Relaxed structures: P-4m2 AlInP2(100) [zincblende (110)] on I-42d AgGaTe2(101)

6 cells of AlInP2(100) on 3 of AgGaTe2(101), with [012] along [1-3-1]; the film is strained by −2.0% and −3.5% in the plane and +2.1% along its normal. The learned potential PET-MAD placed the film on the substrate, for up to three pairs of terminations. DFT then relaxed up to 6 Å on each side of the interface, with the rest of the substrate held and the rest of the film rigid, and the same atoms of each slab alone.

The interface (24 Ag, 30 Al, 24 Ga, 30 In, 60 P and 48 Te atoms), relaxed in r2SCAN+rVV10:
216
Lattice="9.4794 6.8112 0 -9.4794 6.8112 0 0 0 56" pbc="T T F"
Te -2.209 4.024 7.362
Te 4.111 4.024 7.362
Te 0.951 10.835 7.362
Ag -0.165 2.561 8.086
Ag -3.325 9.372 8.086
Ag 2.995 9.372 8.086
Ag -6.674 5.405 8.791
Ag -0.354 5.405 8.791
Ag 5.965 5.405 8.791
Te -7.745 8.007 9.273
Te -1.425 8.007 9.273
Te 4.894 8.007 9.273
Ga -3.075 3.361 9.722
Ga 3.245 3.361 9.722
Ga 0.085 10.172 9.722
Te -4.59 5.393 10.537
Te 1.73 5.393 10.537
Te -1.43 12.204 10.537
Ga 0.014 0.698 11.215
Ga -3.146 7.51 11.215
Ga 3.174 7.51 11.215
Te -1.572 2.707 11.803
Te -4.732 9.518 11.803
Te 1.588 9.518 11.803
Ag -6.32 4.827 12.62
Ag 0 4.827 12.62
Ag 6.32 4.827 12.62
Te -8.011 6.896 13.32
Te -1.692 6.896 13.32
Te 4.628 6.896 13.32
Ag -6.32 8.966 14.02
Ag 0 8.966 14.02
Ag 6.32 8.966 14.02
Te -4.74 4.276 14.819
Te 1.58 4.276 14.819
Te -1.58 11.087 14.819
Ga -3.16 6.293 15.419
Ga 3.16 6.293 15.419
Ga 0 13.104 15.419
Te -1.468 1.551 16.119
Te -4.628 8.362 16.119
Te 1.692 8.362 16.119
Ga 0 3.62 16.819
Ga -3.16 10.432 16.819
Ga 3.16 10.432 16.819
Te -1.58 5.638 17.42
Te 4.74 5.638 17.42
Te 1.58 12.449 17.42
Ag -6.32 7.759 18.218
Ag 0 7.759 18.218
Ag 6.32 7.759 18.218
Te 1.468 3.017 18.918
Te -1.692 9.828 18.918
Te 4.628 9.828 18.918
Ag -3.16 5.086 19.618
Ag 3.16 5.086 19.618
Ag 0 11.897 19.618
Te -4.74 7.207 20.417
Te 1.58 7.207 20.417
Te 7.899 7.207 20.417
Ga 0 2.414 21.018
Ga -3.16 9.225 21.018
Ga 3.16 9.225 21.018
Te -1.468 4.483 21.718
Te 4.852 4.483 21.718
Te 1.692 11.294 21.718
Ga -6.32 6.552 22.417
Ga 0 6.552 22.417
Ga 6.32 6.552 22.417
Te 1.58 1.758 23.018
Te -1.58 8.569 23.018
Te 4.74 8.569 23.018
Ag -3.257 3.937 23.681
Ag -0.053 10.723 23.764
Ag 3.318 3.803 24.011
Te 7.814 6.067 24.433
Te 1.555 5.997 24.507
Te -4.945 5.851 24.576
Ag 0.05 1.211 25.21
Ag -3.252 7.983 25.222
Ag 2.951 8.342 25.184
Te -1.571 3.335 25.841
Te 1.115 10.132 26.239
Te -4.306 10.412 26.224
Ga 0.14 5.127 26.52
Ga -6.846 5.633 26.512
Ga 6.413 5.843 26.655
Te -7.169 8.118 26.743
Te 4.93 8.031 27.364
Te -1.61 6.908 27.601
Ga -2.09 2.12 28.077
Te 8.515 6.519 28.162
Te 1.89 4.855 28.421
Ga 0.044 8.798 28.38
Ga 4.248 3.397 28.682
Te -5.998 4.395 28.735
Al 4.09 7.576 29.917
P -1.541 3.392 29.971
P 4.997 5.38 30.025
Al -2.303 5.631 29.994
P -7.948 7.847 29.972
P 1.765 8.13 29.966
P -0.992 10.218 30.029
P -4.655 5.965 30.129
Al 0.846 3.233 30.235
Al -5.661 8.192 30.184
Al 7.334 5.487 30.251
Al 1.331 10.363 30.535
P -1.533 6.562 32.05
In 0.969 6.786 32.005
P 4.711 8.827 31.975
In -2.099 9.009 32.028
In -2.268 2.145 32.094
P 1.622 4.364 32.184
In -5.199 4.524 32.205
In 4.139 4.462 32.209
P 7.982 6.571 32.236
In -8.489 6.944 32.198
P -4.616 8.883 32.208
P 1.81 11.393 32.494
P -1.394 3.383 34.146
P 1.757 7.942 34.145
Al 0.956 3.388 34.228
Al -2.128 5.614 34.194
Al 7.269 5.598 34.246
P 4.934 5.73 34.219
Al -5.311 7.901 34.226
Al 4.103 7.926 34.159
P -1.382 10.204 34.16
P -4.441 5.713 34.258
P -7.645 8.036 34.278
Al 0.956 10.143 34.273
In -2.17 2.223 36.259
P 1.66 4.353 36.259
In -5.33 4.494 36.259
In 4.149 4.494 36.259
P -1.5 6.623 36.259
P 7.98 6.623 36.259
In -8.49 6.764 36.259
In 0.989 6.764 36.259
P -4.66 8.893 36.259
P 4.82 8.893 36.259
In -2.17 9.034 36.259
P 1.66 11.164 36.259
P -1.359 3.443 38.301
Al 0.973 3.364 38.3
Al -2.187 5.634 38.3
Al 7.293 5.634 38.3
P -4.519 5.714 38.301
P 4.961 5.714 38.301
Al -5.346 7.904 38.3
Al 4.133 7.904 38.3
P -7.678 7.984 38.301
P 1.801 7.984 38.301
Al 0.973 10.175 38.3
P -1.359 10.255 38.301
In -2.17 2.223 40.343
P 1.66 4.353 40.343
In -5.33 4.494 40.343
In 4.149 4.494 40.343
P -1.5 6.623 40.343
P 7.98 6.623 40.343
In -8.49 6.764 40.343
In 0.989 6.764 40.343
P -4.66 8.893 40.343
P 4.82 8.893 40.343
In -2.17 9.034 40.343
P 1.66 11.164 40.343
P -1.359 3.443 42.385
Al 0.973 3.364 42.384
Al -2.187 5.634 42.384
Al 7.293 5.634 42.384
P -4.519 5.714 42.385
P 4.961 5.714 42.385
Al -5.346 7.904 42.384
Al 4.133 7.904 42.384
P -7.678 7.984 42.385
P 1.801 7.984 42.385
Al 0.973 10.175 42.384
P -1.359 10.255 42.385
In -2.186 2.203 44.387
P 1.641 4.331 44.443
In -5.346 4.474 44.387
In 4.134 4.474 44.387
P -1.518 6.601 44.443
P 7.961 6.601 44.443
In -8.505 6.744 44.387
In 0.974 6.744 44.387
P -4.678 8.872 44.443
P 4.801 8.872 44.443
In -2.186 9.014 44.387
P 1.641 11.142 44.443
Al 0.957 3.346 46.525
P -1.376 3.42 46.451
Al -2.203 5.616 46.525
Al 7.277 5.616 46.525
P -4.536 5.691 46.451
P 4.944 5.691 46.451
Al -5.362 7.887 46.525
Al 4.117 7.887 46.525
P -7.696 7.961 46.451
P 1.784 7.961 46.451
P -1.376 10.232 46.451
Al 0.957 10.157 46.525
In -2.407 1.87 48.081
In -5.567 4.141 48.081
In 3.912 4.141 48.081
In -8.727 6.411 48.081
In 0.752 6.411 48.081
In -2.407 8.681 48.081
P 1.534 4.165 48.674
P -1.626 6.435 48.674
P 7.854 6.435 48.674
P -4.785 8.706 48.674
P 4.694 8.706 48.674
P 1.534 10.976 48.674

The strained slab of P-4m2 AlInP2(100) [zincblende (110)] alone (30 Al, 30 In and 60 P atoms), relaxed in r2SCAN+rVV10:
120
Lattice="9.4794 6.8112 0 -9.4794 6.8112 0 0 0 32" pbc="T T F"
P -1.428 3.316 6.592
P -4.588 5.587 6.59
P 4.893 5.589 6.591
P -7.747 7.858 6.591
P 1.731 7.858 6.59
P -1.428 10.128 6.591
Al 0.757 3.031 7.298
Al -2.403 5.3 7.298
Al 7.078 5.302 7.297
Al -5.562 7.572 7.298
Al 3.917 7.573 7.297
Al 0.757 9.842 7.298
In -2.16 2.226 8.786
In -5.319 4.497 8.785
In 4.162 4.497 8.785
In -8.479 6.767 8.785
In 1.001 6.768 8.785
In -2.16 9.039 8.785
P 1.675 4.359 8.977
P -1.487 6.629 8.976
P 7.993 6.628 8.976
P -4.646 8.899 8.977
P 4.833 8.899 8.976
P 1.673 11.17 8.977
P -1.375 3.397 10.92
P -4.534 5.667 10.92
P 4.946 5.667 10.921
P -7.694 7.937 10.92
P 1.785 7.937 10.92
P -1.374 10.208 10.92
Al 0.963 3.327 10.986
Al -2.197 5.598 10.986
Al 7.283 5.598 10.985
Al -5.356 7.868 10.986
Al 4.122 7.868 10.986
Al 0.963 10.138 10.986
In -2.173 2.209 12.996
P 1.658 4.339 12.995
In -5.333 4.48 12.996
In 4.147 4.48 12.996
P -1.502 6.61 12.995
P 7.977 6.609 12.995
In -8.492 6.75 12.996
In 0.987 6.75 12.996
P -4.662 8.88 12.995
P 4.817 8.88 12.995
In -2.173 9.021 12.996
P 1.658 11.15 12.995
Al 0.971 3.35 15.037
P -1.361 3.43 15.038
Al -2.189 5.62 15.037
Al 7.29 5.62 15.037
P -4.521 5.7 15.038
P 4.958 5.7 15.038
Al -5.349 7.891 15.037
Al 4.131 7.891 15.037
P -7.681 7.971 15.038
P 1.799 7.971 15.038
P -1.361 10.241 15.038
Al 0.971 10.161 15.037
In -2.173 2.209 17.08
P 1.658 4.339 17.079
In -5.333 4.48 17.08
In 4.147 4.48 17.08
P -1.502 6.61 17.079
P 7.977 6.609 17.079
In -8.492 6.75 17.08
In 0.987 6.75 17.08
P -4.662 8.88 17.079
P 4.817 8.88 17.079
In -2.173 9.021 17.08
P 1.658 11.15 17.079
Al 0.971 3.35 19.121
P -1.361 3.43 19.122
Al -2.189 5.62 19.121
Al 7.29 5.62 19.121
P -4.521 5.7 19.122
P 4.958 5.7 19.122
Al -5.349 7.891 19.121
Al 4.131 7.891 19.121
P -7.681 7.971 19.122
P 1.799 7.971 19.122
P -1.361 10.241 19.122
Al 0.971 10.161 19.121
In -2.188 2.19 21.124
In -5.348 4.46 21.124
In 4.131 4.46 21.124
In -8.508 6.73 21.124
In 0.972 6.73 21.124
In -2.188 9.001 21.124
P 1.639 4.317 21.18
P -1.521 6.588 21.18
P 7.959 6.588 21.18
P -4.681 8.858 21.18
P 4.799 8.858 21.18
P 1.639 11.128 21.18
P -1.379 3.407 23.187
P -4.538 5.677 23.187
P 4.941 5.677 23.187
P -7.698 7.947 23.187
P 1.781 7.947 23.187
P -1.378 10.218 23.187
Al 0.955 3.332 23.262
Al -2.205 5.603 23.262
Al 7.274 5.603 23.262
Al -5.365 7.873 23.262
Al 4.115 7.873 23.262
Al 0.955 10.143 23.262
In -2.41 1.857 24.818
In -5.57 4.127 24.818
In 3.91 4.127 24.818
In -8.729 6.397 24.818
In 0.75 6.397 24.818
In -2.41 8.668 24.818
P 1.532 4.151 25.41
P -1.628 6.421 25.41
P 7.851 6.421 25.41
P -4.788 8.692 25.41
P 4.691 8.692 25.41
P 1.532 10.962 25.41

The interface (24 Ag, 30 Al, 24 Ga, 30 In, 60 P and 48 Te atoms), relaxed in r2SCAN+rVV10:
216
Lattice="9.4794 6.8112 0 -9.4794 6.8112 0 0 0 56" pbc="T T F"
Te -2.209 4.024 7.177
Te 4.111 4.024 7.177
Te 0.951 10.835 7.177
Ag -0.165 2.561 7.901
Ag -3.325 9.372 7.901
Ag 2.995 9.372 7.901
Ag -6.674 5.405 8.607
Ag -0.354 5.405 8.607
Ag 5.965 5.405 8.607
Te -7.745 8.007 9.089
Te -1.425 8.007 9.089
Te 4.894 8.007 9.089
Ga -3.075 3.361 9.538
Ga 3.245 3.361 9.538
Ga 0.085 10.172 9.538
Te -4.59 5.393 10.353
Te 1.73 5.393 10.353
Te -1.43 12.204 10.353
Ga 0.014 0.698 11.03
Ga -3.146 7.51 11.03
Ga 3.174 7.51 11.03
Te -1.572 2.707 11.619
Te -4.732 9.518 11.619
Te 1.588 9.518 11.619
Ag -6.32 4.827 12.436
Ag 0 4.827 12.436
Ag 6.32 4.827 12.436
Te -8.011 6.896 13.135
Te -1.692 6.896 13.135
Te 4.628 6.896 13.135
Ag -6.32 8.966 13.835
Ag 0 8.966 13.835
Ag 6.32 8.966 13.835
Te -4.74 4.276 14.634
Te 1.58 4.276 14.634
Te -1.58 11.087 14.634
Ga -3.16 6.293 15.235
Ga 3.16 6.293 15.235
Ga 0 13.104 15.235
Te -1.468 1.551 15.935
Te -4.628 8.362 15.935
Te 1.692 8.362 15.935
Ga 0 3.62 16.634
Ga -3.16 10.432 16.634
Ga 3.16 10.432 16.634
Te -1.58 5.638 17.235
Te 4.74 5.638 17.235
Te 1.58 12.449 17.235
Ag -6.32 7.759 18.034
Ag 0 7.759 18.034
Ag 6.32 7.759 18.034
Te 1.468 3.017 18.734
Te -1.692 9.828 18.734
Te 4.628 9.828 18.734
Ag -3.16 5.086 19.434
Ag 3.16 5.086 19.434
Ag 0 11.897 19.434
Te -4.74 7.207 20.233
Te 1.58 7.207 20.233
Te 7.899 7.207 20.233
Ga 0 2.414 20.833
Ga -3.16 9.225 20.833
Ga 3.16 9.225 20.833
Te -1.468 4.483 21.533
Te 4.852 4.483 21.533
Te 1.692 11.294 21.533
Ga -6.32 6.552 22.233
Ga 0 6.552 22.233
Ga 6.32 6.552 22.233
Te 1.58 1.758 22.834
Te -1.58 8.569 22.834
Te 4.74 8.569 22.834
Ag -3.286 3.974 23.536
Ag 3.174 3.845 23.624
Ag 0.065 10.698 23.752
Te 1.641 6.03 24.25
Te -4.934 6.03 24.309
Te 7.728 5.938 24.393
Ag -0.106 1.284 25.038
Ag -3.193 8.024 24.969
Ag 3.486 7.877 25.353
Te -1.737 3.461 25.753
Te 1.921 10.17 25.821
Te -4.818 10.054 25.865
Ga -0.031 5.405 26.13
Ga 6.258 5.215 26.503
Ga -6.378 5.581 26.501
Te -1.193 7.594 26.796
Te -7.943 7.595 27.276
Te 4.909 7.114 27.65
Ga 0.554 9.402 27.909
Ga 3.281 2.68 28.021
Te -4.425 6.274 28.061
Ga -2.527 4.38 28.167
Te -1.245 11.426 28.166
Te 0.945 4.153 28.375
In 4.081 5.668 30.01
P -5.043 9.943 30.034
P -1.826 7.421 30.123
P 7.634 7.409 30.065
In 0.633 7.998 30.122
P 4.384 9.559 30.091
In -2.516 9.809 30.131
P 1.35 11.794 30.148
In 0.622 0.531 30.212
In -5.651 5.146 30.348
P 1.558 5.619 30.275
In -2.606 2.942 30.367
P 1.476 2.097 32.038
Al -5.673 8.857 32.126
Al 0.709 4.332 32.171
P -1.632 4.375 32.191
Al 7.089 6.531 32.186
Al -2.47 6.584 32.21
P 4.752 6.628 32.232
P -4.822 6.66 32.181
Al 3.892 8.821 32.236
P -1.674 11.092 32.179
P 1.545 8.861 32.294
Al 0.69 11.045 32.258
In 0.728 0.916 34.193
In -2.431 3.134 34.242
P 1.39 5.24 34.247
In -5.627 5.432 34.238
In 3.884 5.387 34.233
P 7.722 7.535 34.25
P -4.97 9.78 34.212
In -2.472 9.941 34.25
P -1.8 7.533 34.274
In 0.683 7.638 34.277
P 4.556 9.838 34.273
P 1.36 12.112 34.266
P 1.516 2.077 36.291
P -1.644 4.347 36.291
Al 0.688 4.267 36.29
Al -2.471 6.538 36.29
Al 7.008 6.538 36.29
P -4.804 6.618 36.291
P 4.676 6.618 36.291
Al -5.631 8.808 36.29
Al 3.848 8.808 36.29
P 1.516 8.888 36.291
Al 0.688 11.079 36.29
P -1.644 11.159 36.291
In 0.704 0.857 38.333
In -2.455 3.127 38.333
P 1.375 5.257 38.333
In -5.615 5.397 38.333
In 3.864 5.397 38.333
P -1.785 7.527 38.333
P 7.695 7.527 38.333
In 0.704 7.668 38.333
P -4.945 9.797 38.333
P 4.535 9.797 38.333
In -2.455 9.938 38.333
P 1.375 12.068 38.333
P 1.516 2.077 40.375
P -1.644 4.347 40.375
Al 0.688 4.267 40.374
Al -2.471 6.538 40.374
Al 7.008 6.538 40.374
P -4.804 6.618 40.375
P 4.676 6.618 40.375
Al -5.631 8.808 40.374
Al 3.848 8.808 40.374
P 1.516 8.888 40.375
Al 0.688 11.079 40.374
P -1.644 11.159 40.375
In 0.704 0.857 42.417
In -2.455 3.127 42.417
P 1.375 5.257 42.416
In -5.615 5.397 42.417
In 3.864 5.397 42.417
P -1.785 7.527 42.416
P 7.695 7.527 42.416
In 0.704 7.668 42.417
P -4.945 9.797 42.416
P 4.535 9.797 42.416
In -2.455 9.938 42.417
P 1.375 12.068 42.416
Al 0.678 4.245 44.425
Al -2.481 6.515 44.425
Al 6.998 6.515 44.425
Al -5.641 8.786 44.425
Al 3.838 8.786 44.425
Al 0.678 11.056 44.425
P 1.499 2.043 44.494
P -1.661 4.313 44.494
P -4.821 6.583 44.494
P 4.659 6.583 44.494
P 1.499 8.854 44.494
P -1.661 11.124 44.494
P 1.386 5.274 46.436
P -1.774 7.544 46.436
P 7.706 7.544 46.436
P -4.934 9.815 46.436
P 4.546 9.815 46.436
P 1.386 12.085 46.436
In 0.711 0.87 46.627
In -2.449 3.141 46.627
In -5.608 5.411 46.627
In 3.871 5.411 46.627
In 0.711 7.681 46.627
In -2.449 9.952 46.627
Al 0.474 3.945 48.115
Al -2.686 6.216 48.115
Al 6.793 6.216 48.115
Al -5.846 8.486 48.115
Al 3.633 8.486 48.115
Al 0.474 10.757 48.115
P 1.448 1.963 48.821
P -1.711 4.234 48.821
P -4.871 6.504 48.821
P 4.608 6.504 48.821
P 1.448 8.774 48.821
P -1.711 11.045 48.821

The strained slab of P-4m2 AlInP2(100) [zincblende (110)] alone (30 Al, 30 In and 60 P atoms), relaxed in r2SCAN+rVV10:
120
Lattice="9.4794 6.8112 0 -9.4794 6.8112 0 0 0 32" pbc="T T F"
P 1.256 5.102 6.582
P -1.904 7.373 6.581
P 7.575 7.373 6.581
P -5.064 9.643 6.581
P 4.415 9.644 6.581
P 1.255 11.914 6.581
In 0.481 0.549 7.155
In -2.679 2.819 7.155
In -5.839 5.09 7.156
In 3.641 5.089 7.156
In 0.481 7.36 7.156
In -2.679 9.63 7.156
Al 0.695 4.29 8.731
Al -2.465 6.561 8.731
Al 7.014 6.561 8.731
Al -5.625 8.831 8.731
Al 3.855 8.831 8.731
Al 0.695 11.101 8.731
P 1.515 2.086 8.804
P -1.645 4.357 8.804
P -4.805 6.627 8.805
P 4.675 6.627 8.805
P 1.515 8.898 8.804
P -1.645 11.168 8.805
P 1.365 5.259 10.823
P -1.794 7.53 10.823
P 7.685 7.529 10.823
P -4.954 9.8 10.823
P 4.525 9.8 10.823
P 1.365 12.071 10.823
In 0.699 0.863 10.862
In -2.461 3.133 10.862
In -5.62 5.404 10.862
In 3.859 5.404 10.862
In 0.699 7.674 10.862
In -2.461 9.944 10.862
P 1.52 2.096 12.882
Al 0.693 4.287 12.88
P -1.639 4.367 12.882
P -4.799 6.637 12.882
Al -2.467 6.557 12.88
P 4.68 6.637 12.882
Al 7.012 6.557 12.88
Al -5.627 8.828 12.88
Al 3.852 8.828 12.88
P 1.52 8.908 12.882
Al 0.693 11.098 12.88
P -1.639 11.178 12.882
In 0.709 0.876 14.923
In -2.451 3.146 14.923
P 1.379 5.276 14.923
In -5.611 5.417 14.923
In 3.869 5.417 14.923
P -1.78 7.546 14.923
P 7.699 7.546 14.923
In 0.709 7.687 14.923
P -4.94 9.817 14.923
P 4.539 9.817 14.923
In -2.451 9.958 14.923
P 1.379 12.087 14.923
P 1.52 2.096 16.966
Al 0.693 4.287 16.964
P -1.639 4.367 16.966
P -4.799 6.637 16.966
Al -2.467 6.557 16.964
P 4.68 6.637 16.966
Al 7.012 6.557 16.964
Al -5.627 8.828 16.964
Al 3.852 8.828 16.964
P 1.52 8.908 16.966
Al 0.693 11.098 16.964
P -1.639 11.178 16.966
In 0.709 0.876 19.007
In -2.451 3.146 19.007
P 1.379 5.276 19.007
In -5.611 5.417 19.007
In 3.869 5.417 19.007
P -1.78 7.546 19.007
P 7.699 7.546 19.007
In 0.709 7.687 19.007
P -4.94 9.817 19.007
P 4.539 9.817 19.007
In -2.451 9.958 19.007
P 1.379 12.087 19.007
Al 0.683 4.264 21.015
Al -2.477 6.535 21.015
Al 7.002 6.535 21.015
Al -5.637 8.805 21.015
Al 3.843 8.805 21.015
Al 0.683 11.075 21.015
P 1.503 2.062 21.085
P -1.657 4.332 21.085
P -4.816 6.603 21.085
P 4.663 6.603 21.085
P 1.503 8.873 21.085
P -1.657 11.144 21.085
P 1.391 5.293 23.027
P -1.769 7.564 23.027
P 7.71 7.564 23.027
P -4.929 9.834 23.027
P 4.55 9.834 23.027
P 1.391 12.104 23.027
In 0.716 0.89 23.218
In -2.444 3.16 23.218
In -5.604 5.43 23.218
In 3.875 5.43 23.218
In 0.715 7.701 23.218
In -2.444 9.971 23.218
Al 0.478 3.965 24.705
Al -2.682 6.235 24.705
Al 6.798 6.235 24.705
Al -5.842 8.505 24.705
Al 3.638 8.505 24.705
Al 0.478 10.776 24.705
P 1.453 1.983 25.412
P -1.707 4.253 25.412
P -4.867 6.524 25.412
P 4.612 6.523 25.412
P 1.453 8.794 25.412
P -1.707 11.064 25.412

The interface (24 Ag, 30 Al, 24 Ga, 30 In, 60 P and 48 Te atoms), relaxed in r2SCAN+rVV10:
216
Lattice="9.4794 6.8112 0 -9.4794 6.8112 0 0 0 56" pbc="T T F"
Te 1.66 1.263 7.303
Te -1.5 8.074 7.303
Te 4.82 8.074 7.303
Te -4.727 5.488 8.243
Te 1.593 5.488 8.243
Te -1.567 12.3 8.243
Ga -3.552 3.211 8.513
Ga 2.767 3.211 8.513
Ga -0.392 10.022 8.513
Ga -0.028 0.601 9.171
Ga -3.188 7.412 9.171
Ga 3.132 7.412 9.171
Te -1.456 2.736 9.934
Te -4.615 9.548 9.934
Te 1.704 9.548 9.934
Ag -6.178 4.957 10.55
Ag 0.142 4.957 10.55
Ag 6.461 4.957 10.55
Te -8.048 6.869 11.31
Te -1.728 6.869 11.31
Te 4.592 6.869 11.31
Ag -6.351 8.937 12.014
Ag -0.031 8.937 12.014
Ag 6.289 8.937 12.014
Te -4.74 4.276 12.829
Te 1.58 4.276 12.829
Te -1.58 11.087 12.829
Ga -3.16 6.293 13.43
Ga 3.16 6.293 13.43
Ga 0 13.104 13.43
Te -1.468 1.551 14.129
Te -4.628 8.362 14.129
Te 1.692 8.362 14.129
Ga 0 3.62 14.829
Ga -3.16 10.432 14.829
Ga 3.16 10.432 14.829
Te -1.58 5.638 15.43
Te 4.74 5.638 15.43
Te 1.58 12.449 15.43
Ag -6.32 7.759 16.229
Ag 0 7.759 16.229
Ag 6.32 7.759 16.229
Te 1.468 3.017 16.928
Te -1.692 9.828 16.928
Te 4.628 9.828 16.928
Ag -3.16 5.086 17.628
Ag 3.16 5.086 17.628
Ag 0 11.897 17.628
Te -4.74 7.207 18.427
Te 1.58 7.207 18.427
Te 7.899 7.207 18.427
Ga 0 2.414 19.028
Ga -3.16 9.225 19.028
Ga 3.16 9.225 19.028
Te -1.468 4.483 19.728
Te 4.852 4.483 19.728
Te 1.692 11.294 19.728
Ga -6.32 6.552 20.427
Ga 0 6.552 20.427
Ga 6.32 6.552 20.427
Te 1.58 1.758 21.028
Te -1.58 8.569 21.028
Te 4.74 8.569 21.028
Ag -3.16 3.88 21.827
Ag 3.16 3.88 21.827
Ag 0 10.691 21.827
Te -4.852 5.949 22.527
Te 1.468 5.949 22.527
Te 7.788 5.949 22.527
Ag 0 1.207 23.227
Ag -3.16 8.018 23.227
Ag 3.16 8.018 23.227
Te -1.642 3.26 23.988
Te -4.732 10.187 24.034
Te 1.686 10.167 23.979
Ga -0.239 5.407 24.497
Ga 6.348 5.363 24.615
Ga -6.192 5.327 24.748
Te 4.809 7.365 25.362
Te -7.616 7.481 25.443
Te -1.665 7.468 25.438
Ga 0.074 9.43 25.939
Ga 3.033 3.033 25.977
Ga -3.046 2.536 26.103
Te -1.18 11.656 26.302
Te 1.366 4.983 26.443
Te -4.571 4.638 26.849
Te -1.469 1.128 27.685
Ag -3.382 7.296 27.66
Ag 4.438 6.184 27.81
Ag -8.367 6.407 27.851
Ag -0.486 3.761 27.981
Te 1.297 8.487 28.022
Ag -2.724 10.508 28.122
Ag 3.884 9.386 28.349
Te 4.114 3.469 28.375
P -4.614 7.321 29.88
P 1.572 12.091 29.932
P 1.324 5.558 30.049
P 4.684 7.686 29.984
P -1.782 3.459 30.147
P -1.632 9.797 30.147
Al 7 8.026 30.185
Al 0.691 9.897 30.171
Al 3.621 5.508 30.305
Al -5.659 5.353 30.484
Al 0.458 3.55 30.724
Al -2.519 7.771 30.733
In -5.512 8.766 31.968
In -8.73 6.465 32.052
P 7.74 6.748 32.096
In -2.426 11.139 32.117
P 1.463 2.071 32.219
P 4.554 4.4 32.18
In 3.886 8.683 32.188
P 1.417 8.989 32.249
In 0.799 6.573 32.257
P -4.932 4.289 32.398
In -2.449 4.337 32.377
P -1.678 6.673 32.538
P -4.822 7.643 34.194
Al 7.077 7.63 34.239
P -1.633 9.957 34.24
P 1.504 12.179 34.228
P -1.573 3.011 34.31
Al 0.771 3.096 34.281
P 1.564 5.306 34.295
Al -5.644 5.434 34.329
Al 3.892 5.351 34.274
P 4.732 7.546 34.269
Al 0.714 9.967 34.288
Al -2.493 7.781 34.395
P 1.412 2.134 36.327
In -2.419 4.263 36.328
P -4.908 4.404 36.327
P 4.571 4.404 36.327
In -8.738 6.534 36.328
In 0.741 6.534 36.328
P -1.748 6.674 36.327
P 7.731 6.674 36.327
In -5.579 8.804 36.328
In 3.901 8.804 36.328
P 1.412 8.945 36.327
In -2.419 11.074 36.328
P -1.607 3.043 38.37
Al 0.725 3.123 38.368
P 1.553 5.313 38.37
Al -5.595 5.393 38.368
Al 3.885 5.393 38.368
P -4.767 7.584 38.37
P 4.713 7.584 38.37
Al -2.435 7.664 38.368
Al 7.045 7.664 38.368
P -1.607 9.854 38.37
Al 0.725 9.934 38.368
P 1.553 12.125 38.37
P 1.412 2.134 40.411
In -2.419 4.263 40.411
P -4.908 4.404 40.411
P 4.571 4.404 40.411
In -8.738 6.534 40.411
In 0.741 6.534 40.411
P -1.748 6.674 40.411
P 7.731 6.674 40.411
In -5.579 8.804 40.411
In 3.901 8.804 40.411
P 1.412 8.945 40.411
In -2.419 11.074 40.411
P -1.607 3.043 42.454
Al 0.725 3.123 42.453
P 1.553 5.313 42.454
Al -5.595 5.393 42.453
Al 3.885 5.393 42.453
P -4.767 7.584 42.454
P 4.713 7.584 42.454
Al -2.435 7.664 42.453
Al 7.045 7.664 42.453
P -1.607 9.854 42.454
Al 0.725 9.934 42.453
P 1.553 12.125 42.454
P 1.393 2.156 44.512
In -2.434 4.283 44.456
P -4.926 4.426 44.512
P 4.553 4.426 44.512
In -8.754 6.554 44.456
In 0.725 6.554 44.456
P -1.767 6.696 44.512
P 7.713 6.696 44.512
In -5.594 8.824 44.456
In 3.885 8.824 44.456
P 1.393 8.967 44.512
In -2.434 11.094 44.456
P -1.625 3.066 46.519
P 1.535 5.337 46.519
P -4.784 7.607 46.519
P 4.695 7.607 46.519
P -1.625 9.877 46.519
P 1.535 12.148 46.519
Al 0.709 3.14 46.593
Al -5.611 5.411 46.593
Al 3.869 5.411 46.593
Al -2.451 7.681 46.593
Al 7.029 7.681 46.593
Al 0.709 9.952 46.593
In -2.656 4.616 48.15
In -8.975 6.886 48.15
In 0.504 6.886 48.15
In -5.816 9.157 48.15
In 3.664 9.157 48.15
In -2.656 11.427 48.15
P 1.286 2.322 48.742
P -5.034 4.592 48.742
P 4.446 4.592 48.742
P -1.874 6.862 48.742
P 7.605 6.862 48.742
P 1.286 9.133 48.742
